Relaxed point defects in BeSnAsP (Cc)

Each is one defect in a periodic cell, named by the atoms that it adds and removes. Nearby atoms may have rearranged, and its site needn't be the most stable one. Unless it was free, the lattice is the bulk crystal's, which may come from another functional.

One interstitial As atom (As13Be12P12Sn12, charge -1), loosely relaxed in r2SCAN:
49
Lattice="-3.8721 -7.7935 5.5333 3.8721 -7.7935 -5.5333 7.8281 -3.8967 5.5293" pbc="T T T"
Sn 5.868 -8.837 -2.861
Sn 2.024 -4.808 -2.804
P 4.163 -12.465 -1.353
As 3.664 -8.971 -1.421
Be 3.874 -10.777 -0.018
Sn 0.068 -10.673 -0.037
Sn 7.875 -10.617 -0.008
Sn 3.992 -6.797 -0.027
As -0.318 -1.603 0.516
Sn 0.371 -4.02 0.631
As 1.731 -14.389 1.337
P 9.999 -10.785 1.344
P 6.037 -14.767 1.393
As 9.236 -14.118 1.394
P 2.174 -10.919 1.372
As 5.657 -10.464 1.364
P 6.095 -6.979 1.371
As 1.814 -6.638 1.397
P 2.613 -3.213 1.521
Sn -1.689 -4.731 2.599
Be 1.94 -12.596 2.723
Be 5.823 -8.655 2.748
Sn 5.878 -4.848 2.709
Be 5.825 -16.454 2.756
Sn 5.937 -12.65 2.771
Be 9.645 -12.424 2.789
Sn 2.049 -8.834 2.782
Be 2.047 -4.833 2.841
As 7.689 -16.664 4.03
As 7.668 -9.131 3.979
P 4.109 -16.327 4.112
As 3.729 -12.838 4.123
P 0.267 -12.475 4.118
As -0.17 -8.956 4.144
P 8.014 -12.434 4.205
P 4.155 -8.57 4.164
As 3.772 -5.077 4.209
Be 7.778 -18.424 5.409
Be 3.91 -14.651 5.495
Be 0.126 -10.779 5.453
Be 7.808 -10.81 5.529
Be 3.807 -6.89 5.495
Sn 0.071 -6.758 5.541
Sn 4.069 -10.687 5.563
As 5.692 -14.324 6.89
As 1.839 -10.452 6.857
P 6.146 -10.891 6.957
Be 5.875 -12.576 8.307
P 4.078 -12.286 9.555

One interstitial As atom (As13Be12P12Sn12, charge -3), loosely relaxed in r2SCAN:
49
Lattice="-3.8721 -7.7935 5.5333 3.8721 -7.7935 -5.5333 7.8281 -3.8967 5.5293" pbc="T T T"
Be 1.978 -8.775 -2.771
Sn 5.931 -8.775 -2.736
As 3.73 -8.99 -1.362
P 4.211 -12.472 -1.307
Sn 0.101 -2.782 -0.104
Be 3.93 -10.802 0.027
Sn 0.066 -10.658 -0.001
Sn 7.9 -10.696 0.009
Sn 3.977 -6.747 -0.017
As 1.708 -6.564 1.291
P 2.182 -3.056 1.337
As 1.798 -14.409 1.36
P 9.988 -11.034 1.424
P 2.186 -10.903 1.365
As 5.704 -10.494 1.41
P 6.106 -6.982 1.356
P 6.208 -14.813 1.457
Sn 9.819 -8.769 2.601
Be 1.929 -12.599 2.734
Sn 2.025 -8.752 2.676
Be 5.851 -8.655 2.737
Be 1.86 -4.745 2.674
Be 5.835 -16.5 2.786
Sn 5.95 -12.686 2.821
Sn 5.924 -4.897 2.782
Be -1.86 -8.476 2.866
Sn -1.891 -5.838 3.438
P 8.153 -12.53 4.046
P 4.091 -8.509 4.024
As 3.618 -5.007 4.045
As 3.68 -12.801 4.126
P 0.219 -12.472 4.1
As 7.649 -8.946 4.108
P 4.166 -16.321 4.197
As -0.088 -8.955 4.182
As 7.44 -16.748 4.318
Be 7.892 -10.851 5.347
Be 3.891 -6.795 5.418
Be 3.924 -14.575 5.514
Be 0.023 -10.809 5.499
Be 7.743 -18.575 5.567
Sn 4.021 -10.534 5.595
Sn 0.251 -6.777 5.616
P 6.212 -11.54 6.45
As 5.776 -8.83 6.672
As 5.708 -6.384 6.718
As 5.728 -14.177 6.935
As 1.749 -10.504 6.922
P 4.194 -12.333 9.596

One interstitial As atom (As13Be12P12Sn12, charge +2, atomic moments summing to 0.5 μB), loosely relaxed in r2SCAN:
49
Lattice="-3.8721 -7.7935 5.5333 3.8721 -7.7935 -5.5333 7.8281 -3.8967 5.5293" pbc="T T T"
As 3.65 -8.311 -3.829
Sn 6.191 -8.88 -2.694
Sn 2.026 -4.801 -2.653
P 4.172 -12.529 -1.401
As 3.822 -9.017 -1.306
Sn 7.757 -10.769 -0.07
Be 3.868 -10.947 0.018
Be 0.002 -6.904 0.015
Sn 4.008 -6.783 0.046
Sn 0.108 -2.947 -0.015
Sn 0.082 -10.724 0.054
P 6.15 -14.827 1.403
As 1.898 -14.438 1.409
P 2.197 -10.959 1.399
P 9.848 -10.733 1.371
As 5.63 -10.52 1.383
P 6.123 -7.035 1.398
As 1.788 -6.662 1.375
P 2.238 -3.169 1.386
Be 5.913 -16.531 2.741
Be 5.856 -8.711 2.747
Be 1.977 -4.858 2.727
Sn 5.982 -4.907 2.746
Sn 5.911 -12.727 2.767
Be 1.965 -12.613 2.791
Sn 2.075 -8.841 2.765
Be -1.89 -8.7 2.757
Sn -1.799 -4.962 2.771
Be 9.542 -12.753 2.853
As 7.692 -16.742 4.115
As -0.123 -9.026 4.137
As 7.624 -9.037 4.144
P 4.176 -8.613 4.144
As 3.766 -5.148 4.092
As 3.739 -12.903 4.169
P 0.295 -12.501 4.174
P 7.979 -12.501 4.219
P 4.332 -16.395 4.25
Be 7.927 -18.519 5.368
Be 0.058 -10.814 5.527
Sn 4.036 -10.707 5.54
Be 3.9 -6.93 5.476
Sn 0.214 -6.849 5.5
Be 3.94 -14.698 5.557
As 5.702 -14.386 6.936
P 6.142 -10.941 6.916
As 1.835 -10.523 6.905
As 5.681 -6.693 6.89
P 4.221 -12.503 9.647

One interstitial As atom (As13Be12P12Sn12, charge -2, atomic moments summing to 0.5 μB), loosely relaxed in r2SCAN:
49
Lattice="-3.8721 -7.7935 5.5333 3.8721 -7.7935 -5.5333 7.8281 -3.8967 5.5293" pbc="T T T"
Sn 5.932 -8.787 -2.751
Sn 1.977 -4.921 -2.79
Be 1.949 -8.682 -2.708
As 3.73 -8.987 -1.368
P 4.22 -12.486 -1.347
Sn 0.136 -2.755 -0.068
Be 3.909 -10.813 0.001
Sn 0.064 -10.7 -0.002
Sn 7.893 -10.705 -0.004
Sn 4.007 -6.767 -0.007
As 1.748 -6.566 1.294
P 2.218 -3.068 1.342
P 6.182 -14.829 1.426
As 1.799 -14.409 1.367
P 9.983 -10.968 1.426
P 2.187 -10.928 1.356
As 5.69 -10.508 1.388
P 6.119 -6.992 1.375
Be 1.957 -12.608 2.747
Sn 2.022 -8.769 2.652
Be 5.836 -8.67 2.734
Be 1.898 -4.757 2.666
Be 5.838 -16.515 2.76
Sn 5.95 -12.704 2.788
Be -1.9 -8.724 2.783
Sn 5.948 -4.892 2.782
Sn -1.854 -5.703 3.28
P 4.077 -8.543 4.016
As 3.646 -5.034 4.043
P 0.255 -12.478 4.117
P 8.092 -12.506 4.113
As -0.11 -8.975 4.144
P 4.167 -16.352 4.172
As 3.727 -12.834 4.151
As 7.588 -8.925 4.194
As 7.459 -16.795 4.281
Be 7.874 -10.814 5.42
Be 3.88 -6.841 5.424
Be 3.934 -14.639 5.519
Be 0.04 -10.804 5.491
Be 7.775 -18.586 5.569
Sn 4.027 -10.575 5.576
Sn 0.216 -6.792 5.581
As 5.586 -8.547 6.611
As 5.732 -6.151 6.647
P 6.233 -11.289 6.685
As 5.716 -14.392 6.946
As 1.768 -10.513 6.907
P 4.235 -12.345 9.593

One interstitial Sn atom (As12Be12P12Sn13, charge +4), loosely relaxed in r2SCAN:
49
Lattice="-3.8721 -7.7935 5.5333 3.8721 -7.7935 -5.5333 7.8281 -3.8967 5.5293" pbc="T T T"
Be 1.95 -8.698 -2.763
Sn 5.983 -8.733 -2.708
Sn 2.081 -4.895 -2.723
As 3.766 -8.978 -1.397
P 4.062 -12.438 -1.31
Sn 4.235 -6.782 -0.093
Sn 0.022 -2.714 -0.016
Be -0.008 -14.716 0.059
Sn 0.073 -10.746 0.077
Be 3.891 -10.706 0.054
Sn 7.932 -10.654 0.097
As 1.905 -7.358 0.885
P 6.076 -14.835 1.391
As 1.8 -14.411 1.389
P 2.223 -11.017 1.398
As 5.707 -10.524 1.432
Sn 0.551 -5.319 1.444
P 2.235 -3.048 1.374
P 10.026 -10.902 1.454
P 6.165 -7.014 1.468
Sn 5.88 -12.752 2.745
Be 5.822 -16.489 2.771
Be 1.989 -12.646 2.776
Be -1.919 -8.692 2.771
Be 5.781 -8.692 2.787
Sn 5.937 -4.861 2.759
Sn 2.063 -9.02 2.881
Be 2.073 -4.212 3.202
P 8.016 -12.68 4.039
As 7.529 -16.824 4.235
P 4.191 -16.372 4.216
As 3.75 -12.895 4.193
P 0.307 -12.444 4.161
As -0.173 -8.977 4.155
As 7.673 -8.996 4.19
P 4.143 -8.554 4.178
As 3.79 -5.04 4.222
Be 7.651 -11.057 5.283
Be 0.082 -10.783 5.514
Sn 3.977 -10.674 5.516
Be 3.858 -6.89 5.543
Be 3.952 -14.684 5.57
Sn 0.123 -6.828 5.554
P 6.114 -10.891 6.917
As 1.806 -10.476 6.927
As 5.658 -6.555 6.896
As 5.709 -14.397 6.954
Sn 5.779 -8.686 8.383
P 4.187 -12.381 9.635

One interstitial Sn atom (As12Be12P12Sn13, charge +2), loosely relaxed in r2SCAN:
49
Lattice="-3.8721 -7.7935 5.5333 3.8721 -7.7935 -5.5333 7.8281 -3.8967 5.5293" pbc="T T T"
Sn 5.884 -8.801 -2.774
Sn 2.025 -4.893 -2.776
Be 1.936 -8.653 -2.73
As 3.714 -8.957 -1.362
P 4.398 -12.442 -1.229
Be 3.921 -10.74 0.035
Sn 7.889 -10.72 0.044
Sn 0.087 -10.622 0.049
Sn 3.993 -6.761 -0.002
Sn 0.16 -2.892 -0.013
P 5.998 -14.701 1.38
As 1.734 -14.407 1.361
P 2.21 -10.897 1.386
P 9.995 -10.908 1.4
As 5.687 -10.465 1.408
P 6.098 -7.001 1.376
As 1.794 -6.588 1.368
P 2.241 -3.102 1.386
Be 1.902 -12.598 2.697
Sn 2.047 -8.774 2.732
Be 2.042 -4.802 2.731
Be 5.689 -16.489 2.829
Sn 5.971 -12.629 2.795
Be 5.911 -8.66 2.754
Sn 6.02 -4.924 2.768
Sn -1.521 -4.893 2.982
As 3.704 -13.122 3.978
P 0.253 -12.469 4.125
As -0.15 -8.96 4.1
As 7.668 -8.957 4.143
P 4.168 -8.619 4.089
As 3.819 -5.037 4.106
As 7.706 -16.748 4.249
P 4.079 -16.422 4.201
P 8.064 -12.447 4.17
Sn 4.029 -10.969 5.28
Be 3.947 -6.793 5.419
Be 7.79 -18.641 5.529
Be 3.922 -14.74 5.54
Be -0.031 -10.781 5.45
Be 7.831 -10.753 5.523
Sn 0.049 -6.807 5.517
As 1.775 -10.584 6.835
As 5.696 -14.399 6.906
P 6.126 -10.889 6.907
Sn 3.935 -8.752 6.985
As 5.831 -6.596 6.971
Be 5.888 -12.585 8.259
P 4.224 -12.471 9.672

One interstitial Sn atom (As12Be12P12Sn13, charge +3, atomic moments summing to 0.6 μB), loosely relaxed in r2SCAN:
49
Lattice="-3.8721 -7.7935 5.5333 3.8721 -7.7935 -5.5333 7.8281 -3.8967 5.5293" pbc="T T T"
Sn 5.965 -8.739 -2.717
Sn 2.081 -4.902 -2.738
As 3.755 -8.998 -1.418
P 4.055 -12.452 -1.277
Sn 4.225 -6.812 -0.097
Be -0.016 -14.685 0.035
Sn 0.04 -2.729 -0.035
Sn 0.075 -10.708 0.058
Be 3.891 -10.719 0.059
Sn 7.919 -10.646 0.096
As 1.911 -7.365 0.915
P 6.076 -14.843 1.386
As 1.79 -14.41 1.382
P 2.21 -11.005 1.403
P 10.022 -10.908 1.44
As 5.69 -10.518 1.423
P 2.252 -3.04 1.373
P 6.164 -7.017 1.465
Sn 0.576 -5.301 1.47
Sn 5.876 -12.754 2.729
Be 5.816 -16.492 2.773
Be 1.979 -12.648 2.772
Be 9.762 -12.597 2.755
Be -1.93 -8.709 2.766
Be 5.805 -8.712 2.781
Sn 5.944 -4.867 2.763
Sn 2.072 -9.015 2.899
Be 2.075 -4.198 3.224
P 7.993 -12.624 4.034
As 7.53 -16.784 4.23
P 4.17 -16.367 4.206
As 3.743 -12.89 4.182
P 0.301 -12.461 4.164
As -0.177 -8.985 4.155
As 7.685 -8.95 4.165
P 4.164 -8.565 4.188
As 3.796 -5.043 4.228
Be 7.653 -11.009 5.297
Be 0.088 -10.791 5.512
Sn 3.987 -10.688 5.528
Be 3.878 -6.898 5.549
Be 3.951 -14.682 5.564
Sn 0.12 -6.836 5.563
P 6.102 -10.899 6.942
As 1.809 -10.486 6.928
As 5.679 -6.579 6.909
As 5.712 -14.407 6.951
Sn 5.8 -8.723 8.39
P 4.188 -12.374 9.643

One interstitial Sn atom (As12Be12P12Sn13, charge +1, atomic moments summing to 0.4 μB), loosely relaxed in r2SCAN:
49
Lattice="-3.8721 -7.7935 5.5333 3.8721 -7.7935 -5.5333 7.8281 -3.8967 5.5293" pbc="T T T"
Sn 5.881 -8.801 -2.763
Sn 2.024 -4.899 -2.777
Be 1.927 -8.662 -2.736
As 3.698 -8.967 -1.361
P 4.43 -12.426 -1.232
Be 3.927 -10.742 0.037
Sn 7.884 -10.72 0.034
Sn 0.082 -10.634 0.04
Be 0.007 -6.864 -0.008
Sn 4.002 -6.767 0
Sn 0.158 -2.886 -0.012
P 6.009 -14.71 1.377
As 1.72 -14.404 1.353
P 2.216 -10.902 1.385
P 9.997 -10.922 1.403
As 5.678 -10.455 1.419
P 6.112 -7.006 1.38
As 1.792 -6.584 1.363
P 2.254 -3.101 1.382
Be 1.904 -12.602 2.695
Sn 2.06 -8.769 2.738
Be 2.047 -4.798 2.72
Be 5.664 -16.481 2.816
Sn 5.964 -12.637 2.796
Be 5.91 -8.656 2.755
Sn 6.025 -4.915 2.771
Sn -1.527 -4.907 3.004
As 3.688 -13.146 3.977
P 0.26 -12.468 4.123
As -0.15 -8.965 4.1
As 7.662 -8.965 4.144
P 4.181 -8.577 4.09
As 3.808 -5.052 4.104
P 4.086 -16.404 4.201
P 8.069 -12.448 4.167
As 7.627 -16.763 4.257
Sn 4.05 -10.965 5.27
Be -0.025 -10.78 5.446
Be 3.955 -6.783 5.429
Be 7.78 -18.641 5.53
Be 3.925 -14.736 5.545
Sn 0.057 -6.798 5.515
As 1.762 -10.571 6.834
As 5.694 -14.391 6.909
P 6.154 -10.909 6.909
Sn 3.931 -8.754 6.999
As 5.822 -6.59 6.966
Be 5.896 -12.584 8.256
P 4.244 -12.456 9.671

P in place of one Be atom (As12Be11P13Sn12, charge +3), loosely relaxed in r2SCAN:
48
Lattice="-3.8721 -7.7935 5.5333 3.8721 -7.7935 -5.5333 7.8281 -3.8967 5.5293" pbc="T T T"
Be 1.979 -8.757 -2.764
Sn 5.902 -8.886 -2.717
Sn 2.051 -4.811 -2.733
P 4.174 -12.474 -1.36
As 3.721 -8.975 -1.359
Sn 7.83 -10.699 -0.058
P 0.019 -14.66 0.001
Be 3.914 -10.79 -0.004
Be 0.025 -6.885 -0.033
Sn 3.993 -6.784 0.013
Sn 0.112 -10.594 0.073
Sn 0.101 -2.957 0.06
P 6.133 -14.826 1.426
As 1.881 -14.412 1.441
P 2.225 -10.887 1.391
P 9.964 -10.885 1.398
As 5.697 -10.51 1.395
P 6.11 -7.01 1.389
As 1.788 -6.611 1.37
P 2.226 -3.135 1.388
Be 5.78 -16.548 2.728
Be 5.857 -8.69 2.747
Be -1.875 -8.642 2.746
Sn -1.742 -4.938 2.739
Sn 5.874 -4.899 2.728
Be 1.97 -4.826 2.75
Sn 5.954 -12.694 2.763
Be 1.927 -12.507 2.78
Sn 2.085 -8.777 2.765
As 7.676 -16.689 4.091
As 3.743 -12.89 4.114
P 8.073 -12.458 4.113
As -0.128 -8.991 4.132
As 7.653 -8.978 4.11
P 4.176 -8.587 4.149
P 4.151 -16.364 4.151
P 0.266 -12.47 4.166
As 3.742 -5.112 4.162
Be 3.898 -14.674 5.507
Be 0.026 -10.785 5.515
Sn 4.014 -10.695 5.505
Be 3.93 -6.93 5.528
Sn 0.212 -6.821 5.483
As 5.679 -14.362 6.901
P 6.137 -10.911 6.876
As 1.813 -10.52 6.884
As 5.707 -6.634 6.921
P 4.176 -12.498 9.672

P in place of one Be atom (As12Be11P13Sn12, charge +1), loosely relaxed in r2SCAN:
48
Lattice="-3.8721 -7.7935 5.5333 3.8721 -7.7935 -5.5333 7.8281 -3.8967 5.5293" pbc="T T T"
Sn 5.902 -8.854 -2.764
Be 1.968 -8.743 -2.781
Sn 2.06 -4.838 -2.779
P 4.172 -12.464 -1.392
As 3.717 -8.967 -1.387
Be 3.878 -10.793 -0.032
Sn 7.814 -10.69 -0.038
Sn 0.094 -10.522 0.01
Be 0.007 -6.878 -0.004
Sn 4 -6.781 0.007
Sn 0.104 -3.049 0.032
P 6.173 -14.835 1.443
As 1.891 -14.387 1.399
P 2.203 -10.884 1.364
P 9.937 -10.923 1.382
As 5.633 -10.506 1.37
P 6.121 -7.018 1.398
As 1.788 -6.61 1.377
P 2.246 -3.148 1.386
Be 5.8 -16.529 2.733
Be 5.861 -8.711 2.74
Sn 5.962 -12.684 2.761
Be 1.926 -12.512 2.756
Sn 2.094 -8.792 2.774
Be -1.894 -8.663 2.777
Sn -1.826 -4.928 2.805
Sn 5.925 -4.911 2.776
Be 1.98 -4.821 2.752
P 4.149 -16.362 4.14
As 3.735 -12.885 4.11
P 8.082 -12.351 4.085
As 7.662 -9.076 4.07
As 7.596 -16.594 4.155
P 0.282 -12.463 4.154
As -0.119 -8.978 4.15
P 4.199 -8.577 4.163
As 3.739 -5.114 4.167
P 7.837 -18.603 5.495
Be 3.909 -14.674 5.509
Be 0.044 -10.787 5.52
Sn 4.034 -10.695 5.526
Be 3.96 -6.918 5.543
Sn 0.231 -6.786 5.501
As 5.675 -14.341 6.918
P 6.139 -10.919 6.929
As 1.826 -10.519 6.908
As 5.724 -6.644 6.935
P 4.206 -12.609 9.73

P in place of one Be atom (As12Be11P13Sn12, charge +2, atomic moments summing to 0.5 μB), loosely relaxed in r2SCAN:
48
Lattice="-3.8721 -7.7935 5.5333 3.8721 -7.7935 -5.5333 7.8281 -3.8967 5.5293" pbc="T T T"
Be 1.976 -8.75 -2.772
Sn 2.051 -4.824 -2.752
Sn 5.908 -8.874 -2.742
P 4.168 -12.47 -1.376
As 3.723 -8.969 -1.371
P 0.021 -14.685 -0.03
Be 3.896 -10.791 -0.016
Sn 7.836 -10.693 -0.042
Sn 0.104 -10.551 0.03
Be 0.014 -6.881 -0.016
Sn 3.996 -6.78 0.015
Sn 0.098 -3.011 0.045
P 6.14 -14.824 1.423
As 1.882 -14.407 1.434
P 2.209 -10.886 1.376
P 9.962 -10.901 1.398
As 5.67 -10.513 1.38
P 6.117 -7.016 1.393
As 1.789 -6.612 1.375
P 2.232 -3.144 1.385
Be 5.786 -16.528 2.725
Be 5.86 -8.703 2.743
Sn 5.905 -4.905 2.748
Sn 5.961 -12.693 2.768
Be 1.927 -12.509 2.77
Sn 2.089 -8.786 2.766
Be -1.885 -8.657 2.759
Sn -1.792 -4.925 2.773
Be 1.973 -4.824 2.752
As 7.631 -16.609 4.12
P 4.151 -16.365 4.148
As 3.741 -12.884 4.115
P 8.08 -12.397 4.098
As -0.123 -8.985 4.137
As 7.656 -9.031 4.092
P 0.272 -12.467 4.16
P 4.186 -8.586 4.156
As 3.743 -5.111 4.162
Be 3.909 -14.673 5.509
Be 0.033 -10.785 5.518
Sn 4.026 -10.696 5.523
Be 3.943 -6.924 5.533
Sn 0.207 -6.806 5.488
As 5.686 -14.356 6.907
P 6.138 -10.912 6.909
As 1.819 -10.516 6.897
As 5.715 -6.637 6.925
P 4.188 -12.583 9.703

As in place of one Be atom (As13Be11P12Sn12, charge +3), relaxed in r2SCAN:
48
Lattice="-3.8721 -7.7935 5.5333 3.8721 -7.7935 -5.5333 7.8281 -3.8967 5.5293" pbc="T T T"
Sn 5.91 -8.893 -2.706
Be 1.961 -8.768 -2.745
Sn 2.038 -4.811 -2.718
P 4.175 -12.47 -1.364
As 3.719 -8.977 -1.36
As 0.032 -14.658 0.002
Be 3.903 -10.791 -0.004
Sn 7.817 -10.701 -0.044
Be 0.022 -6.881 -0.032
Sn 3.985 -6.788 0.01
Sn 0.108 -10.589 0.071
Sn 0.103 -2.964 0.053
P 6.143 -14.822 1.419
P 2.218 -10.885 1.39
As 5.679 -10.514 1.395
P 6.099 -7.019 1.38
As 1.785 -6.609 1.37
P 2.228 -3.133 1.386
As 1.962 -14.399 1.504
P 9.888 -10.893 1.466
Be 5.773 -16.538 2.717
Be -1.856 -8.655 2.722
Be 5.851 -8.694 2.744
Sn -1.729 -4.924 2.722
Sn 5.872 -4.91 2.716
Be 1.974 -4.822 2.749
Sn 5.952 -12.695 2.764
Be 1.936 -12.492 2.798
Sn 2.083 -8.776 2.764
As 7.676 -16.624 4.032
As 3.749 -12.887 4.127
P 8.065 -12.455 4.124
As -0.128 -8.989 4.133
As 7.641 -8.981 4.117
P 4.175 -8.585 4.147
P 4.158 -16.373 4.162
P 0.262 -12.471 4.169
As 3.746 -5.109 4.161
Be 3.892 -14.679 5.508
Be 0.03 -10.784 5.517
Sn 4.017 -10.687 5.509
Be 3.938 -6.926 5.523
Sn 0.228 -6.816 5.479
As 5.675 -14.373 6.898
P 6.14 -10.907 6.875
As 1.816 -10.52 6.885
As 5.715 -6.622 6.911
P 4.195 -12.579 9.596

As in place of one Be atom (As13Be11P12Sn12, charge +1), loosely relaxed in r2SCAN:
48
Lattice="-3.8721 -7.7935 5.5333 3.8721 -7.7935 -5.5333 7.8281 -3.8967 5.5293" pbc="T T T"
Sn 5.933 -8.851 -2.741
Be 1.917 -8.75 -2.732
Sn 2.018 -4.844 -2.719
P 4.159 -12.457 -1.393
As 3.717 -8.969 -1.395
As 0.028 -14.684 -0.005
Be 3.88 -10.786 -0.019
Sn 7.815 -10.691 -0.009
Sn 0.092 -10.611 0.03
Be 0.008 -6.886 -0.01
Sn 3.991 -6.792 -0.003
Sn 0.108 -2.978 0.028
P 6.156 -14.808 1.397
P 2.2 -10.893 1.376
As 5.631 -10.512 1.383
P 6.092 -7.035 1.374
As 1.794 -6.612 1.373
P 2.234 -3.131 1.38
As 2.053 -14.371 1.537
P 9.788 -10.904 1.529
Be 5.782 -16.499 2.695
Be -1.872 -8.711 2.701
Be 5.857 -8.709 2.749
Sn -1.8 -4.892 2.744
Sn 5.91 -4.927 2.732
Be 1.972 -4.812 2.747
Sn 5.958 -12.694 2.766
Be 1.974 -12.506 2.812
Sn 2.087 -8.789 2.766
As 7.623 -16.538 4.003
P 8.053 -12.432 4.149
As -0.124 -8.97 4.136
As 7.639 -9.018 4.135
P 4.157 -16.387 4.157
As 3.762 -12.863 4.155
P 0.274 -12.47 4.16
P 4.182 -8.579 4.16
As 3.74 -5.096 4.155
Be 3.907 -14.689 5.511
Be 0.046 -10.782 5.518
Sn 4.046 -10.68 5.546
Be 3.967 -6.903 5.527
Sn 0.228 -6.782 5.491
As 5.703 -14.408 6.889
P 6.146 -10.908 6.923
As 1.831 -10.518 6.902
As 5.747 -6.6 6.896
P 4.21 -12.711 9.539

As in place of one Be atom (As13Be11P12Sn12, charge +2, atomic moments summing to 0.5 μB), loosely relaxed in r2SCAN:
48
Lattice="-3.8721 -7.7935 5.5333 3.8721 -7.7935 -5.5333 7.8281 -3.8967 5.5293" pbc="T T T"
Sn 5.925 -8.874 -2.718
Be 1.938 -8.76 -2.738
Sn 2.025 -4.826 -2.713
P 4.164 -12.464 -1.377
As 3.719 -8.976 -1.378
As 0.033 -14.668 -0.006
Be 3.891 -10.789 -0.009
Sn 7.826 -10.693 -0.021
Sn 0.102 -10.6 0.048
Be 0.016 -6.885 -0.02
Sn 3.99 -6.795 -0.003
Sn 0.101 -2.969 0.039
P 6.141 -14.81 1.401
P 2.208 -10.89 1.385
As 5.658 -10.511 1.386
P 6.094 -7.028 1.374
As 1.791 -6.612 1.373
P 2.227 -3.131 1.383
As 2.007 -14.391 1.535
P 9.847 -10.899 1.51
Be 5.779 -16.513 2.702
Be -1.863 -8.685 2.708
Be 5.855 -8.701 2.747
Sn -1.762 -4.903 2.73
Sn 5.889 -4.922 2.72
Be 1.97 -4.817 2.748
Sn 5.954 -12.694 2.765
Be 1.955 -12.502 2.808
Sn 2.083 -8.786 2.766
As 7.652 -16.57 4.004
As 3.756 -12.874 4.144
P 8.059 -12.445 4.138
As -0.127 -8.98 4.135
As 7.638 -8.997 4.133
P 4.16 -16.381 4.16
P 0.266 -12.47 4.167
P 4.178 -8.583 4.152
As 3.743 -5.1 4.157
Be 3.901 -14.685 5.51
Be 0.037 -10.782 5.52
Sn 4.031 -10.685 5.528
Be 3.95 -6.913 5.523
Sn 0.219 -6.8 5.485
As 5.693 -14.392 6.891
P 6.143 -10.902 6.899
As 1.823 -10.519 6.895
As 5.729 -6.612 6.9
P 4.202 -12.652 9.556

Be in place of one P atom (As12Be13P11Sn12, charge +1), loosely relaxed in r2SCAN:
48
Lattice="-3.8721 -7.7935 5.5333 3.8721 -7.7935 -5.5333 7.8281 -3.8967 5.5293" pbc="T T T"
Sn 2.207 -4.85 -2.779
Sn 5.866 -8.818 -2.66
P 4.096 -12.457 -1.375
As 3.659 -8.958 -1.33
Be 3.911 -10.771 -0.01
Sn 0.035 -10.663 -0.014
Sn 7.857 -10.696 0.024
Be 0.034 -6.866 -0.009
Sn 4.099 -6.702 -0.021
Sn 0.074 -2.893 -0.014
P 2.174 -10.791 1.342
As 1.84 -6.588 1.348
P 6.061 -14.803 1.419
As 1.652 -14.42 1.448
P 9.936 -10.902 1.378
As 5.659 -10.502 1.405
P 2.143 -3.09 1.434
P 6.115 -7.056 1.457
Be 2.495 -12.558 2.371
Be 9.742 -12.588 2.741
Be 5.833 -16.487 2.795
Sn 5.957 -12.68 2.779
Sn 2.109 -8.726 2.798
Be 5.924 -8.722 2.808
Sn -1.878 -4.889 2.764
Sn 5.942 -4.947 2.809
Be 1.945 -4.825 2.772
Be 0.58 -13.255 3.481
As -0.164 -8.977 4.127
As 7.778 -8.969 4.126
As 7.631 -16.754 4.156
P 4.131 -16.378 4.178
As 3.679 -12.866 4.183
P 8.056 -12.462 4.154
P 4.199 -8.565 4.187
As 3.723 -5.074 4.158
Be 7.722 -18.576 5.508
Be 3.909 -6.874 5.54
Be 3.884 -14.707 5.555
Sn 4.024 -10.657 5.551
Sn 0.109 -6.759 5.552
Be -0.016 -10.395 5.832
As 5.68 -14.385 6.894
P 6.145 -10.894 6.915
As 5.707 -6.601 6.911
As 1.851 -10.536 6.973
Be 5.854 -12.59 8.266
P 4.187 -12.462 9.694

Be in place of one P atom (As12Be13P11Sn12, charge +3), loosely relaxed in r2SCAN:
48
Lattice="-3.8721 -7.7935 5.5333 3.8721 -7.7935 -5.5333 7.8281 -3.8967 5.5293" pbc="T T T"
Sn 5.87 -8.77 -2.766
Sn 2.025 -5.007 -2.698
P 4.089 -12.447 -1.416
As 3.68 -8.918 -1.409
Sn 3.717 -6.533 -0.316
Be 3.867 -10.76 -0.047
Sn 7.863 -10.638 0.016
Sn 0.049 -2.907 0.006
P 5.963 -6.906 1.243
P 6.04 -14.839 1.342
As 1.756 -14.434 1.309
P 2.155 -10.854 1.29
As 1.714 -6.585 1.344
P 9.977 -10.947 1.376
As 5.631 -10.5 1.351
P 2.139 -3.101 1.407
Be 2.313 -12.622 2.407
Sn 6.035 -12.705 2.672
Be 9.72 -12.639 2.719
Sn 2.058 -8.778 2.692
Be 5.801 -8.692 2.699
Sn -1.885 -4.903 2.749
Be 1.902 -4.805 2.734
Be 5.823 -16.464 2.768
Sn 5.914 -4.956 2.952
As 7.607 -16.804 4.101
P 4.115 -16.372 4.11
As 3.741 -12.813 4.102
P 8.035 -12.491 4.148
As -0.151 -9.004 4.06
As 7.593 -8.957 4.11
P 4.13 -8.494 4.091
As 3.659 -5.04 4.178
Sn 4.132 -10.588 5.45
Be 7.77 -18.585 5.491
Be 3.911 -14.702 5.488
Sn 7.843 -14.618 5.481
Be 7.761 -10.779 5.497
Be 3.892 -6.862 5.515
Sn 0.092 -6.79 5.462
Be -0.071 -10.482 5.709
Be 2.12 -12.811 5.757
As 1.868 -10.718 6.79
P 6.117 -10.924 6.918
As 5.674 -6.631 6.888
As 5.707 -14.48 6.97
Be 5.843 -12.631 8.249
P 4.205 -12.491 9.695
